Relaxed structures: amorphous Si63Al15Sr12Li10 oxide

A learned potential made each cell by melting and quenching, and DFT then relaxed it at 0 K.

A cell of the glass, with its volume free (Al6Li4O63Si24Sr4), relaxed in r2SCAN+rVV10:
101
Lattice="11.5702 0 0 0 11.5702 0 0 0 11.5702" pbc="T T T"
O 9.004 2.008 0.028
O 3.079 8.934 0.082
O 8.86 10.978 0.256
Al 1.195 0.758 0.443
O 0.667 10.646 0.434
Si 9.17 9.423 0.555
O 5.937 10.172 0.719
O 5.72 7.48 0.841
Si 5.734 0.16 1.087
Si 8.702 0.806 1.084
Si 4.639 6.285 1.182
O 7.978 8.622 1.234
O 11.194 5.056 1.278
O 7.121 0.912 1.503
Si 6.395 8.794 1.487
Si 2.853 8.551 1.618
O 10.334 9.279 1.707
Si 0.321 9.765 1.726
Li 6.455 3.662 1.93
O 1.231 8.448 1.884
O 5.237 5.083 2.039
O 3.437 7.085 1.96
O 1.54 1.242 2.053
O 4.647 0.356 2.28
O 9.684 0.806 2.328
O 9.315 3.817 2.683
Si 10.419 5 2.668
O 3.4 9.666 2.713
O 6.19 9.03 3.049
O 9.633 6.368 3.136
O 0.452 10.618 3.113
Si 1.207 0.491 3.412
Si 3.937 11.013 3.436
O 6.961 3.308 3.71
O 11.545 4.645 3.793
Li 9.899 9.294 3.751
Al 10.038 0.936 4.011
Si 8.494 3.474 4.095
O 2.635 0.18 4.163
O 2.28 5.92 4.311
O 7.136 6.698 4.308
O 0.18 1.262 4.383
Sr 5.354 4.793 4.477
Si 8.703 6.367 4.512
O 4.558 7.254 4.501
Al 6.074 8.091 4.486
O 4.909 10.925 4.707
O 9.574 10.94 4.736
O 9.21 2.23 4.803
Si 0.894 5.295 4.915
O 8.743 4.821 5.054
Si 3.28 6.801 5.291
O 9.318 7.532 5.439
O 0.176 6.59 5.64
Li 0.275 2.522 5.896
O 6.19 9.044 5.93
O 2.391 8.001 5.983
Si 5.821 10.603 6.028
O 7.249 11.464 5.969
O 1.215 4.234 6.09
Si 8.802 11.005 6.155
O 3.746 5.697 6.394
Si 1.076 7.375 6.734
O 3.372 3.027 6.955
Al 9.715 8.178 6.978
O 8.937 9.684 7.024
Sr 2.79 0.441 7.138
O 9.386 0.636 7.104
Al 2.529 4.7 7.247
O 0.087 8.672 7.153
O 5.128 11.245 7.323
O 0.442 1.356 7.382
O 1.593 6.342 7.867
Si 10.708 0.783 8.073
O 5.858 3.224 8.133
Sr 6.942 1.16 8.26
Si 4.297 3.122 8.283
O 9.73 7.342 8.475
Si 0.515 9.628 8.544
O 2.059 9.972 8.602
O 11.037 10.835 8.65
O 3.358 4.384 8.969
O 3.968 1.73 9.148
O 9.975 1.685 9.225
O 0.265 8.484 9.685
Sr 2.732 7.45 9.851
Si 10.378 7.711 9.886
O 10.479 3.949 10.531
Si 10.311 2.349 10.675
O 9.484 8.764 10.703
Li 2.302 10.309 10.71
Si 3.83 1.552 10.779
Al 3.028 4.481 10.768
O 1.385 5.058 10.845
O 10.73 6.472 10.801
O 2.638 0.525 11.044
O 0.104 1.778 11.227
Si 11.392 5.082 11.246
O 5.248 0.928 11.296
O 4.004 5.827 11.299
O 3.541 2.985 11.421

A cell of the glass, with its volume free (Al6Li4O64Si24Sr5), relaxed in r2SCAN+rVV10:
103
Lattice="11.1537 0 0 0 11.1537 0 0 0 11.1537" pbc="T T T"
O 0.86 2.133 0.021
O 2.914 4.617 0.085
O 4.137 1.882 0.201
Al 1.355 3.843 0.273
O 6.711 8.067 0.437
Si 1.14 7.911 0.496
Si 5.253 2.899 0.614
O 10.85 7.224 0.576
O 6.742 2.222 0.716
O 8.802 5.257 0.747
O 9.475 2.258 0.783
O 0.956 9.504 1.01
Sr 2.565 0.652 1.342
O 5.39 10.264 1.287
Si 8.085 2.2 1.601
O 2.032 7.259 1.74
O 1.082 4.231 1.927
Li 3.646 5.681 1.865
O 9.566 9.842 1.858
O 4.851 3.818 1.973
Li 6.691 7.499 2.247
Si 8.596 4.988 2.34
Si 11.15 9.86 2.305
O 8.183 0.834 2.438
O 7.952 3.504 2.559
O 0.447 0.11 2.95
Si 5.774 10.342 2.866
O 7.769 6.167 3.037
O 4.886 6.95 2.962
Si 8.608 10.557 3.023
O 3.124 2.059 3.108
O 10.022 4.919 3.123
O 7.248 9.655 3.075
Si 1.428 7.512 3.236
Si 4.038 3.302 3.331
Si 0.442 4.635 3.298
O 0.174 8.553 3.294
O 5.773 0.692 3.44
O 4.718 9.497 3.731
O 0.839 6.163 3.842
O 3.333 4.692 3.984
Si 4.222 7.973 3.979
O 2.606 8.132 4.103
O 5.339 3.098 4.359
O 9.467 10.608 4.362
Al 10.802 0.657 4.523
O 9.969 2.191 4.62
O 0.949 3.768 4.558
Si 5.969 1.654 4.737
Sr 6.198 5.503 4.752
Sr 9.506 6.833 4.905
O 7.468 1.931 5.196
Si 2.298 4.366 5.32
Si 8.774 2.895 5.438
O 8.462 4.475 5.36
O 4.525 7.427 5.51
O 7.447 7.818 5.703
O 0.804 0.397 5.795
O 5.22 0.963 5.968
O 3.189 3.238 6.029
O 1.76 5.387 6.428
O 4.085 9.804 6.505
Si 4.28 8.245 6.9
Si 4.41 0.122 7.041
O 9.117 2.717 7.07
Li 1.417 7.072 7.096
Si 7.147 8.415 7.139
O 10.552 7.071 7.245
Si 1.309 0.698 7.27
O 3.03 0.937 7.341
O 7.263 10.016 7.47
Al 2.826 2.761 7.619
O 5.658 7.997 7.717
O 9.839 0.231 7.827
O 1.113 2.272 7.764
O 3.079 7.801 7.852
Sr 10.937 4.41 7.952
Si 9.088 1.581 8.22
O 8.058 7.657 8.253
O 5.193 0.126 8.446
O 1.156 10.685 8.365
Si 9.67 7.493 8.521
O 7.582 1.198 8.707
Si 6.756 10.959 8.713
O 3.502 3.768 8.799
Al 10.727 10.441 9.004
O 10.114 8.841 9.318
O 9.89 2.39 9.411
O 9.49 6.186 9.481
Al 3.498 7.729 9.587
O 4.373 6.202 9.717
Si 3.982 4.658 10.037
Sr 6.961 6.171 10.166
O 6.876 10.234 10.172
O 1.919 7.779 10.291
O 4.492 8.956 10.323
O 0.25 4.67 10.392
O 10.365 0.097 10.554
O 5.444 4.112 10.626
Si 10.486 1.708 10.796
Al 10.231 5.769 11.006
Si 5.832 9.33 11.124
Li 9.131 9.624 11.069

A cell of the glass, with its volume free (Al5Li3O62Si24Sr5), relaxed in r2SCAN+rVV10:
99
Lattice="11.2588 0 0 0 11.2588 0 0 0 11.2588" pbc="T T T"
O 8.07 8.018 0.149
O 0.647 11.103 0.052
Sr 4.728 5.385 0.317
O 7.414 2.184 0.516
Si 0.428 9.568 0.519
Si 8.552 9.419 0.742
O 1.333 2.274 0.987
O 10.17 9.25 0.955
O 3.394 10.525 1.378
O 1.296 9.132 1.838
Si 7.315 2.329 2.136
O 8.001 9.519 2.281
O 5.959 3.227 2.415
O 3.811 8.121 2.442
Si 2.852 9.406 2.39
Si 1.736 2.834 2.484
O 3.376 2.891 2.563
O 1.267 4.396 2.562
O 7.177 0.784 2.698
Li 10.457 1.687 2.699
O 4.398 5.358 2.79
O 8.601 2.963 2.902
O 9.826 0.016 2.993
Si 4.606 3.773 3.141
Si 8.286 10.913 3.137
Sr 10.279 8.399 3.373
O 0.949 1.948 3.539
O 10.684 6.119 3.573
Al 3.719 6.797 3.577
Si 0.866 5.504 3.686
O 1.983 6.695 3.728
O 2.662 10.014 3.893
Al 8.71 3.186 4.659
O 4.717 3.706 4.734
O 8.038 10.381 4.67
O 7.36 4.162 5.224
O 1.211 4.881 5.237
O 8.714 1.596 5.342
O 10.244 3.607 5.322
O 4.168 7.134 5.278
Si 3.242 10.405 5.377
O 3.386 0.761 5.505
Sr 0.703 1.031 5.662
O 10.849 8.558 5.66
O 4.66 9.631 5.681
Si 5.959 3.604 5.777
Si 8.465 0.14 5.87
Sr 1.675 7.449 6.13
Si 0.058 4.322 6.221
O 5.952 2.1 6.293
Si 4.82 8.151 6.364
O 2.152 9.972 6.48
O 9.928 10.891 6.523
O 6.392 7.805 6.651
Al 4.382 1.489 6.752
Li 7.185 5.741 6.757
Si 10.149 9.289 6.872
O 5.571 4.607 7.031
O 7.343 11.24 6.965
O 10.814 5.574 7.134
O 8.68 8.723 7.218
O 0.645 3.23 7.356
O 3.59 2.845 7.485
O 3.187 5.435 7.777
O 4.798 0.222 7.905
O 4.106 8.164 7.851
Si 7.266 8.448 7.9
Si 4.277 4.2 8.01
O 8.361 5.08 8.008
Li 3.327 10.149 8.137
Si 6.369 11.253 8.228
O 11.001 9.116 8.257
Si 9.821 5.428 8.454
O 1.313 7.049 8.528
O 6.516 9.666 8.674
Si 0.56 3.431 9.011
O 7.412 7.287 8.979
Si 2.337 5.898 9.073
Si 0.089 7.878 9.232
O 6.955 1.075 9.279
O 10.351 4.084 9.293
O 10.16 6.775 9.348
O 4.834 4.168 9.504
Sr 7.269 3.617 9.584
O 1.601 4.549 9.604
O 0.763 1.998 9.718
Al 4.202 8.097 9.664
O 3.597 9.678 10.083
O 3.201 6.683 10.165
O 2.971 0.882 10.642
Si 7.057 7.091 10.556
O 0.689 8.497 10.585
O 5.529 7.639 10.686
Al 7.005 0.643 10.987
Si 1.445 1.245 11.009
O 7.074 5.565 11.004
Si 3.915 10.886 11.139
O 8.248 10.724 11.167
O 5.434 0.031 11.254

A cell of the glass, with its volume free (Al6Li4O63Si24Sr4), relaxed in r2SCAN+rVV10:
101
Lattice="11.3317 0 0 0 11.3317 0 0 0 11.3317" pbc="T T T"
Si 10.724 1.099 0.064
O 10.279 5.321 0.1
O 3.173 5.418 0.081
O 2.068 9.469 0.116
O 0.872 0.888 0.595
O 7.637 7.539 0.584
Li 4.179 2.21 0.713
Si 10.564 3.86 0.777
O 3.374 0.557 1.081
O 9.629 0.823 1.222
Al 4.419 10.52 1.196
O 0.72 4.054 1.41
Li 1.992 6.163 1.658
O 9.511 3.314 1.86
Al 1.935 0.846 2.012
Li 2.213 9.025 1.996
O 5.255 2.365 2.172
Si 7.962 7.369 2.181
O 4.201 9.067 2.15
O 9.556 7.704 2.328
O 5.83 11.019 2.262
Si 9.18 1.808 2.434
O 7.741 5.82 2.576
O 0.963 7.517 2.629
Si 6.094 1.215 2.85
O 7.685 1.493 2.839
O 2.008 2.337 2.931
Si 1.413 3.846 2.908
O 7.015 8.388 2.968
O 1.737 10.779 3.017
O 2.58 4.946 3.057
Si 10.862 7.959 3.224
Al 5.618 9.354 3.152
O 10.178 1.443 3.662
O 10.872 9.535 3.655
O 0.331 4.167 4.044
Si 7.616 5.146 4.085
Sr 4.31 3.516 4.192
O 8.712 3.951 4.281
Si 0.917 10.17 4.261
O 5.634 1.141 4.45
O 6.145 4.75 4.439
O 10.73 7.136 4.674
O 5.256 9.847 4.765
Sr 1.94 6.612 4.864
Al 10.267 3.869 5.002
O 8.197 6.379 5.054
Si 10.447 1.026 5.203
O 1.733 9.142 5.174
O 0.455 0.1 5.274
Si 5.416 11.237 5.512
Si 9.633 6.544 5.729
O 9.251 0.149 5.864
O 10.565 2.425 5.992
O 3.329 5.112 6.22
O 10.263 5.128 6.263
O 4.197 0.313 6.505
O 6.715 11.16 6.522
Si 8.167 0.243 7.038
O 9.473 7.52 7.031
Sr 1.932 10.442 7.2
Si 3.916 4.501 7.538
O 8.123 1.784 7.654
O 5.534 4.622 7.72
O 3.418 2.965 7.768
Al 4.624 0.234 8.223
Sr 10.388 3.36 8.269
O 7.861 5.834 8.314
O 8.56 10.672 8.342
O 0.97 2.045 8.442
O 4.59 9.814 8.384
Si 9.097 6.871 8.45
O 5.725 1.417 8.813
Si 2.487 2.117 8.827
O 1.519 8.836 8.802
Si 6.624 4.952 8.88
O 3.087 0.626 9.034
Si 7.183 1.993 9.012
O 3.365 5.245 8.996
O 10.423 6.046 8.958
O 7.328 3.56 9.359
O 8.848 7.943 9.599
O 6.272 8.305 9.808
Si 4.88 9.133 9.795
O 0.95 4.708 9.911
Si 8.732 11.096 9.913
O 5.872 5.632 10.122
O 3.712 7.898 10.109
O 10.309 0.105 10.172
O 7.948 1.168 10.179
O 2.83 2.926 10.289
Si 2.501 4.499 10.266
Si 11.289 5.954 10.316
Al 4.3 6.239 10.302
Si 1.883 8.448 10.269
Si 7.686 8.436 10.609
O 0.944 7.145 10.766
O 10.568 2.699 10.924
O 8.097 9.981 10.883
O 4.926 10.249 10.91
Li 2.311 11.273 10.866

A cell of the glass, with its volume free (Al6Li4O64Si24Sr5), relaxed in r2SCAN+rVV10:
103
Lattice="11.4047 0 0 0 11.4047 0 0 0 11.4047" pbc="T T T"
O 4.755 0.313 0.063
Si 8.868 1.464 0.145
O 3.329 2.352 0.349
Si 4.837 1.802 0.614
Si 7.273 3.144 0.617
O 6.278 9.483 0.705
O 10.323 1.253 0.839
O 8.644 8.234 0.84
O 1.787 4.34 0.905
O 7.811 1.742 1.408
Si 7.211 8.517 1.535
O 7.188 4.309 1.674
Sr 3.845 7.833 1.666
O 6.41 7.13 1.838
O 0.682 0.127 2.128
O 5.232 2.005 2.176
Si 10.573 0.627 2.338
O 2.318 9.43 2.318
Si 2.1 4.601 2.482
Al 7.212 5.779 2.611
O 9.538 10.833 2.598
O 2.958 5.952 2.675
O 3.06 0.54 2.946
Si 1.952 10.812 2.943
O 8.873 6.098 2.994
O 7.525 9.202 2.98
O 3.095 3.471 3.169
O 0.664 4.532 3.178
Al 3.907 1.962 3.342
O 10.307 1.678 3.557
Si 8.898 9.745 3.612
Li 4.194 5.011 3.675
O 9.99 8.529 3.74
Sr 7.095 2.469 3.927
O 6.197 5.314 3.987
Si 9.54 6.98 4.142
O 1.371 10.68 4.49
O 4.93 1.765 4.783
Al 0.252 4.825 4.798
O 10.834 6.372 4.881
O 8.502 10.451 5.025
Si 10.388 2.012 5.16
O 8.344 7.257 5.191
O 10.642 3.551 5.43
O 4.239 5.207 5.603
Si 5.868 5.299 5.592
Sr 0.678 8.412 5.676
Si 1.492 0.243 5.791
O 8.929 1.651 5.844
O 0.132 1.113 5.873
O 2.689 1.306 5.904
O 1.605 4.74 5.897
O 6.564 3.93 6.092
Si 4.34 1.174 6.198
O 2.566 7.199 6.288
Si 2.845 5.663 6.405
O 6.3 6.583 6.503
Si 8.757 9.952 6.575
Si 7.738 7.327 6.668
O 10.187 9.376 6.74
O 4.735 11.119 6.655
O 1.603 10.525 6.945
O 7.487 8.93 6.984
O 4.737 2.166 7.427
Si 8.787 1.496 7.515
Li 5.471 9.668 7.469
Al 6.104 3.225 7.653
O 8.73 6.644 7.703
O 8.398 11.223 7.672
Sr 0.733 3.335 7.865
O 3.057 5.059 7.935
O 7.509 2.284 8.076
O 10.104 1.92 8.27
O 3.354 9.044 8.316
Si 2.308 10.312 8.392
Li 4.766 0.494 8.594
O 10.411 4.813 8.598
O 11.201 7.389 8.594
O 5.6 4.526 8.677
Si 9.933 6.303 8.753
O 2.905 0.196 9.071
Si 4.219 5.212 9.075
Li 9.314 3.446 9.227
O 4.45 6.818 9.34
O 1.034 9.781 9.32
O 6.11 10.48 9.34
Al 7.854 10.604 9.384
Si 3.463 8.057 9.619
Si 0.562 8.263 9.739
O 8.678 9.147 9.741
O 1.465 2.87 10.1
O 1.983 7.522 10.086
O 9.288 6.629 10.228
O 3.576 4.616 10.431
O 8.475 0.375 10.496
Si 9.345 8.152 10.799
O 4.023 8.983 10.816
Al 5.312 10.196 10.883
Sr 1.584 0.612 11.032
O 8.58 3.022 10.982
O 10.955 8.476 10.987
Si 2.488 3.606 11.072
O 5.921 2.758 11.222

A cell of the glass, with its volume free (Al6Li4O63Si24Sr4), relaxed in r2SCAN+rVV10:
101
Lattice="11.1124 0 0 0 11.1124 0 0 0 11.1124" pbc="T T T"
O 0.533 10.411 0.011
Al 9.926 3.193 0.096
Al 10.291 9.383 0.182
O 0.22 4.316 0.266
O 8.687 4.336 0.511
O 2.929 4.446 0.495
Al 0.912 0.815 0.683
Si 3.672 5.854 0.704
Li 0.343 6.349 0.741
O 9.032 10.547 0.75
Si 1.59 3.599 0.772
O 10.463 1.702 1.08
O 10.325 7.917 1.181
O 2.518 6.898 1.301
Si 3.367 10.906 1.345
O 3.452 9.33 1.72
Si 9.4 0.619 1.789
O 4.881 5.844 1.788
Li 5.769 9.595 1.796
O 4.775 0.398 1.929
O 2.103 0.539 1.92
O 8.074 1.506 2.028
Si 8.442 4.837 2.007
O 8.32 6.444 2.142
O 1.563 3.505 2.411
Si 9.42 7.609 2.51
Si 2.767 8.073 2.451
O 7.173 3.966 2.606
O 4.064 2.819 2.667
O 9.709 4.348 2.948
O 8.681 8.956 2.979
O 10.185 0.185 3.128
Si 4.674 1.417 3.199
Si 7.485 2.475 3.185
O 1.447 8.442 3.234
Si 2.841 3.574 3.426
Si 4.609 6.063 3.404
O 3.928 7.563 3.484
O 6.269 9.527 3.594
O 6.176 1.742 3.731
O 3.32 5.109 3.742
O 10.415 7.083 3.668
Si 7.696 9.307 4.251
O 8.495 2.594 4.44
O 5.836 6.036 4.388
O 3.96 0.836 4.478
Si 9.417 3.968 4.517
Si 0.441 7.959 4.472
Si 10.962 10.982 4.531
O 1.311 0.432 4.567
Li 4.938 8.794 4.595
O 2.552 3.021 4.892
O 10.851 9.404 4.881
O 10.812 3.456 5.211
O 8.588 5.102 5.249
O 7.916 7.997 5.235
O 8.147 10.572 5.196
Al 2.492 1.309 5.482
Al 6.93 5.492 5.65
O 1.123 7.082 5.578
O 10.22 0.778 5.787
Sr 6.031 0.74 6.027
O 4.974 9.666 6.144
O 6.164 3.985 6.175
Si 10.88 2.221 6.326
Sr 1.737 4.961 6.356
O 1.271 2.083 6.828
Al 8.966 10.68 6.804
O 3.27 0.49 6.865
Si 8.056 7.858 6.854
O 7.112 6.556 7.122
Si 3.858 10.125 7.144
O 2.585 9.14 7.315
O 9.89 2.815 7.451
O 9.545 7.472 7.463
O 7.779 9.333 7.508
O 10.384 9.997 7.616
Si 5.967 3.572 7.714
O 8.165 0.889 7.829
O 5.211 2.21 7.956
O 3.131 6.67 8.032
Si 8.68 2.346 8.413
O 7.505 3.504 8.39
Si 10.389 8.569 8.358
O 5.358 4.92 8.487
Si 2.347 8.055 8.467
O 2.822 4.242 8.627
O 4.62 10.318 8.624
O 0.749 7.879 8.696
Li 7.227 5.574 8.76
Sr 2.963 1.847 8.867
Si 3.84 5.432 8.892
O 3.077 8.585 9.832
O 9.619 8.776 9.793
Sr 7.508 10.271 9.75
O 9.281 2.255 9.893
Si 4.237 9.707 10.089
O 4.187 6.151 10.33
O 3.474 10.996 10.824
O 5.569 9.371 10.9
O 1.668 2.218 11.029
